Relaxed point defects in GeN2 (Pa-3)

Each is one defect in a periodic cell, named by the atoms that it adds and removes. Nearby atoms may have rearranged, and its site needn't be the most stable one. Unless it was free, the lattice is the bulk crystal's, which may come from another functional.

Sn in place of one Ge atom (Ge79N160Sn), relaxed in r2SCAN:
240
Lattice="4.6783 9.3565 9.3565 9.3565 -4.6783 9.3565 4.6783 9.3565 -9.3565" pbc="T T T"
N 5.126 8.908 -7.343
N 5.096 7.43 -5.085
N 6.603 9.778 -5.088
Ge 7.017 7.017 -4.675
Ge 7.019 11.695 -4.676
N 8.937 6.598 -4.26
N 7.44 8.937 -4.251
N 7.436 13.615 -4.259
N 4.258 6.593 -4.248
N 5.099 4.259 -2.757
N 6.598 6.599 -2.756
N 5.097 8.937 -2.754
N 9.775 8.938 -2.756
N 6.597 11.277 -2.758
Ge 2.342 4.681 -2.34
Ge 7.017 4.678 -2.34
Ge 4.679 7.016 -2.337
Ge 9.353 7.019 -2.342
Ge 7.017 9.358 -2.338
Ge 9.356 11.695 -2.341
Ge 7.017 14.034 -2.341
N 2.761 2.765 -1.924
N 4.262 5.097 -1.918
N 8.93 5.1 -1.925
N 7.436 7.437 -1.919
N 8.936 9.778 -1.92
N 7.435 12.115 -1.92
N 8.934 14.445 -1.926
N 5.105 2.76 -0.419
N 6.597 5.099 -0.42
N 11.245 5.099 -0.419
N 5.098 7.437 -0.418
N 9.769 7.441 -0.418
N 6.597 9.776 -0.419
N 11.272 9.786 -0.42
N 9.774 12.114 -0.419
Sn 0 0 0
Ge 7.018 2.339 0
Ge 2.36 2.354 -0.001
Ge 4.682 4.68 0
Ge 9.344 4.681 -0.002
Ge 7.017 7.019 0.001
Ge 11.68 7.039 0.006
Ge 4.678 9.356 0
Ge 9.353 9.362 0.001
Ge 7.015 11.695 0
Ge 9.353 14.023 0.003
N 4.269 1.924 0.422
N 12.021 4.231 0.448
N 2.762 4.266 0.419
N 7.434 4.261 0.42
N 4.261 6.598 0.419
N 8.932 6.603 0.421
N 13.587 6.692 0.447
N 7.436 8.939 0.421
N 12.108 8.949 0.419
N 8.936 11.277 0.42
N 7.431 13.608 0.421
N 8.937 15.923 0.421
N 1.918 1.918 1.918
N 6.597 1.92 1.922
N 5.098 4.259 1.92
N 9.764 4.261 1.928
N 6.598 6.6 1.92
N 11.275 6.599 1.927
N 5.098 8.937 1.917
N 9.775 8.938 1.92
N 6.598 11.277 1.919
N 11.276 11.278 1.921
N 9.777 13.609 1.924
N 11.282 15.953 1.92
Ge 4.68 2.34 2.339
Ge 9.352 2.34 2.341
Ge 2.34 4.679 2.341
Ge 7.015 4.679 2.341
Ge 4.679 7.017 2.338
Ge 9.354 7.018 2.342
Ge 7.017 9.358 2.338
Ge 11.695 9.36 2.34
Ge 9.357 11.695 2.341
Ge 11.697 14.031 2.34
Ge 2.355 -0.002 2.359
Ge 11.675 4.673 2.356
Ge 14.034 7.036 2.354
Ge 9.362 16.357 2.361
N 4.267 0.418 2.761
N 2.758 2.756 2.758
N 7.435 2.758 2.76
N 12.115 2.752 2.761
N 4.259 5.098 2.757
N 8.927 5.099 2.764
N 13.615 5.097 2.791
N 7.436 7.438 2.758
N 12.112 7.439 2.767
N 8.937 9.777 2.758
N 13.616 9.783 2.762
N 7.437 12.115 2.757
N 12.115 12.115 2.76
N 8.938 14.447 2.762
N 12.123 16.788 2.76
N 6.598 0.419 4.259
N 11.277 0.419 4.258
N 5.098 2.756 4.259
N 9.775 2.759 4.26
N 6.595 5.095 4.259
N 11.273 5.097 4.266
N 5.099 7.431 4.251
N 9.776 7.436 4.259
N 14.454 7.439 4.267
N 6.602 9.777 4.253
N 11.279 9.777 4.259
N 9.776 12.115 4.26
N 14.454 12.116 4.26
N 11.276 14.453 4.259
Ge 4.68 -0.001 4.682
Ge 9.356 0.002 4.674
Ge 7.017 2.338 4.678
Ge 11.696 2.337 4.682
Ge 4.677 4.674 4.675
Ge 9.352 4.678 4.682
Ge 14.033 4.68 4.692
Ge 7.018 7.015 4.674
Ge 11.695 7.02 4.682
Ge 4.68 9.354 4.665
Ge 9.361 9.356 4.675
Ge 14.036 9.36 4.682
Ge 7.018 11.698 4.674
Ge 11.696 11.696 4.679
Ge 9.357 14.032 4.683
Ge 14.033 14.035 4.675
N 7.437 -0.419 5.097
N 4.26 1.919 5.097
N 8.937 1.92 5.097
N 7.435 4.258 5.098
N 12.111 4.258 5.104
N 4.259 6.595 5.089
N 8.937 6.599 5.097
N 13.614 6.603 5.106
N 7.44 8.938 5.091
N 12.118 8.939 5.097
N 8.938 11.276 5.097
N 13.616 11.278 5.098
N 7.436 13.616 5.098
N 12.115 13.615 5.098
N 6.59 -2.754 6.597
N 9.776 -0.412 6.594
N 6.598 1.92 6.597
N 11.276 1.92 6.6
N 5.097 4.252 6.595
N 9.776 4.258 6.598
N 6.601 6.596 6.589
N 11.277 6.596 6.599
N 5.099 8.938 6.566
N 9.787 8.935 6.593
N 14.454 8.937 6.6
N 6.598 11.282 6.596
N 11.278 11.276 6.597
N 15.955 11.279 6.599
N 14.447 13.616 6.595
Ge 9.351 -2.322 6.996
Ge 7.016 0.003 7.016
Ge 9.356 2.34 7.016
Ge 7.018 4.674 7.016
Ge 11.696 4.676 7.018
Ge 4.679 6.999 7.002
Ge 9.359 7.016 7.015
Ge 14.034 7.017 7.019
Ge 7.038 9.361 7.001
Ge 11.698 9.356 7.015
Ge 9.361 11.695 7.016
Ge 14.033 11.694 7.017
Ge 16.359 14.036 6.997
N 7.431 -1.918 7.437
N 8.936 0.425 7.432
N 7.437 2.757 7.435
N 12.115 2.757 7.437
N 8.938 5.096 7.437
N 13.615 5.098 7.44
N 7.438 7.435 7.429
N 12.115 7.435 7.437
N 8.949 9.774 7.429
N 13.615 9.775 7.437
N 12.116 12.114 7.435
N 16.795 12.117 7.438
N 9.776 -1.888 8.936
N 11.282 0.427 8.935
N 9.778 2.758 8.937
N 6.605 5.085 8.938
N 11.277 5.095 8.936
N 5.126 7.343 8.91
N 9.781 7.431 8.936
N 14.453 7.436 8.937
N 6.692 9.803 8.908
N 11.278 9.773 8.937
N 15.951 9.768 8.937
N 14.444 12.111 8.935
Ge 9.36 0.012 9.354
Ge 7.017 2.339 9.357
Ge 11.698 2.339 9.357
Ge 9.36 4.673 9.356
Ge 7.034 6.995 9.351
Ge 11.696 7.015 9.356
Ge 9.369 9.353 9.359
Ge 14.031 9.354 9.357
Ge 16.354 11.68 9.358
N 8.939 1.92 9.775
N 7.441 4.248 9.777
N 12.116 4.258 9.776
N 8.944 6.593 9.775
N 13.615 6.597 9.775
N 7.468 8.935 9.776
N 12.116 8.935 9.776
N 13.608 11.274 9.776
N 9.779 -0.411 11.282
N 11.278 1.92 11.276
N 9.777 4.257 11.276
N 11.277 6.597 11.275
N 9.784 8.935 11.281
N 14.451 8.937 11.275
N 15.952 11.269 11.281
Ge 9.358 2.34 11.697
Ge 11.696 4.677 11.694
Ge 9.361 7.016 11.698
Ge 14.035 7.018 11.693
Ge 11.696 9.356 11.697
Ge 16.371 9.354 11.697
N 12.116 2.757 12.114
N 8.938 5.097 12.113
N 13.616 5.097 12.111
N 12.116 7.436 12.113
N 13.614 9.776 12.113
N 11.277 0.419 13.616
N 11.274 5.097 13.607
N 9.776 7.437 13.616
N 14.455 7.441 13.605
Ge 11.694 2.339 14.033
Ge 11.696 7.018 14.031
N 12.11 4.257 14.445
N 13.617 6.605 14.442
N 13.587 5.126 16.7
